Relaxed structures: La2GeS5

Films of La2GeS5 with (100) faces were cut to different thicknesses. Each has the bulk's composition, and bare surfaces. Indices refer to the conventional cell of the ordered crystal (Pbam). The in-plane lattice was held at the bulk's, and all atoms relaxed.

The (100) surface of La2GeS5 (Pbam), 3.9 Å film, relaxed in r2SCAN:
8
Lattice="11.0852 0 0 0 3.9365 0 0 0 15.9083" pbc="T T F"
S 7.409 1.968 6.434
S 4.537 0 6.627
La 8.859 0 7.76
S 0 1.968 7.954
Ge 5.543 1.968 7.954
La 2.226 0 8.148
S 6.549 0 9.282
S 3.676 1.968 9.474

The (100) surface of La2GeS5 (Pbam), 3.9 Å film, relaxed in PBEsol:
8
Lattice="11.0235 0 0 0 3.9285 0 0 0 15.9083" pbc="T T F"
S 7.406 1.964 6.474
S 4.53 0 6.63
La 8.82 0 7.803
S 0 1.964 7.954
Ge 5.512 1.964 7.954
La 2.204 0 8.105
S 6.494 0 9.278
S 3.617 1.964 9.434

The (100) surface of La2GeS5 (Pbam), 3.9 Å film, relaxed in r2SCAN+rVV10:
8
Lattice="11.0618 0 0 0 3.9329 0 0 0 15.9083" pbc="T T F"
S 7.393 1.966 6.436
S 4.53 0 6.625
La 8.839 0 7.765
S 0 1.966 7.954
Ge 5.531 1.966 7.954
La 2.222 0 8.143
S 6.532 0 9.283
S 3.669 1.966 9.472

The (100) surface of La2GeS5 (Pbam), 7.7 Å film, relaxed in r2SCAN:
16
Lattice="11.0852 0 0 0 3.9365 0 0 0 19.7614" pbc="T T F"
S 4.689 0 6.654
S 7.602 1.968 6.938
S 0.023 1.968 7.126
La 1.978 0 7.646
Ge 5.563 1.968 7.939
La 9.154 0 8.304
S 3.506 1.968 9.208
S 6.284 0 9.531
S 0.741 0 10.231
S 9.048 1.968 10.553
La 3.611 0 11.457
Ge 0.021 1.968 11.823
La 7.52 0 12.115
S 5.565 1.968 12.635
S 2.059 1.968 12.823
S 10.232 0 13.107

The (100) surface of La2GeS5 (Pbam), 7.7 Å film, relaxed in PBEsol:
16
Lattice="11.0235 0 0 0 3.9285 0 0 0 19.7614" pbc="T T F"
S 4.664 0 6.711
S 7.595 1.964 6.994
S 0.017 1.964 7.216
La 1.962 0 7.667
Ge 5.542 1.964 7.976
La 9.112 0 8.352
S 3.455 1.964 9.215
S 6.235 0 9.552
S 0.723 0 10.209
S 8.967 1.964 10.546
La 3.6 0 11.409
Ge 0.03 1.964 11.786
La 7.474 0 12.094
S 5.529 1.964 12.546
S 2.083 1.964 12.767
S 10.176 0 13.05

The (100) surface of La2GeS5 (Pbam), 7.7 Å film, relaxed in r2SCAN+rVV10:
16
Lattice="11.0618 0 0 0 3.9329 0 0 0 19.7614" pbc="T T F"
S 4.683 0 6.664
S 7.589 1.966 6.951
S 0.02 1.966 7.137
La 1.975 0 7.644
Ge 5.553 1.966 7.95
La 9.138 0 8.317
S 3.493 1.966 9.208
S 6.266 0 9.539
S 0.735 0 10.222
S 9.024 1.966 10.553
La 3.607 0 11.445
Ge 0.022 1.966 11.812
La 7.506 0 12.118
S 5.551 1.966 12.624
S 2.058 1.966 12.81
S 10.214 0 13.098

The (100) surface of La2GeS5 (Pbam), 11.6 Å film, relaxed in r2SCAN:
24
Lattice="11.0852 0 0 0 3.9365 0 0 0 23.6144" pbc="T T F"
S 4.638 0 6.516
S 7.655 1.968 6.846
S 11.039 1.968 7.225
La 1.95 0 7.565
Ge 5.592 1.968 7.814
La 9.072 0 8.349
S 3.377 1.968 9.081
S 6.207 0 9.356
S 0.716 0 10.348
S 8.997 1.968 10.695
La 3.645 0 11.282
Ge 0 1.968 11.807
S 5.543 1.968 11.807
La 7.441 0 12.332
S 2.089 1.968 12.919
S 10.369 0 13.267
S 4.878 0 14.259
S 7.709 1.968 14.533
La 2.013 0 15.266
Ge 5.493 1.968 15.8
La 9.135 0 16.049
S 0.046 1.968 16.39
S 3.43 1.968 16.769
S 6.447 0 17.098

The (100) surface of La2GeS5 (Pbam), 11.6 Å film, relaxed in PBEsol:
24
Lattice="11.0235 0 0 0 3.9285 0 0 0 23.6144" pbc="T T F"
S 4.587 0 6.662
S 7.61 1.964 6.989
S 10.946 1.964 7.358
La 1.898 0 7.661
Ge 5.525 1.964 7.928
La 9.017 0 8.461
S 3.312 1.964 9.155
S 6.122 0 9.485
S 0.7 0 10.366
S 8.901 1.964 10.701
La 3.611 0 11.304
Ge 0 1.964 11.807
S 5.512 1.964 11.807
La 7.412 0 12.31
S 2.122 1.964 12.913
S 10.324 0 13.249
S 4.901 0 14.129
S 7.711 1.964 14.459
La 2.007 0 15.153
Ge 5.498 1.964 15.686
La 9.125 0 15.953
S 0.077 1.964 16.256
S 3.414 1.964 16.626
S 6.437 0 16.952

The (100) surface of La2GeS5 (Pbam), 11.6 Å film, relaxed in r2SCAN+rVV10:
24
Lattice="11.0618 0 0 0 3.9329 0 0 0 23.6144" pbc="T T F"
S 4.636 0 6.544
S 7.646 1.966 6.875
S 11.017 1.966 7.251
La 1.95 0 7.579
Ge 5.585 1.966 7.843
La 9.061 0 8.376
S 3.369 1.966 9.097
S 6.194 0 9.383
S 0.709 0 10.347
S 8.974 1.966 10.702
La 3.638 0 11.284
Ge 0 1.966 11.807
S 5.531 1.966 11.807
La 7.424 0 12.33
S 2.088 1.966 12.912
S 10.353 0 13.267
S 4.868 0 14.232
S 7.693 1.966 14.517
La 2.001 0 15.239
Ge 5.477 1.966 15.772
La 9.112 0 16.035
S 0.045 1.966 16.363
S 3.416 1.966 16.74
S 6.425 0 17.071
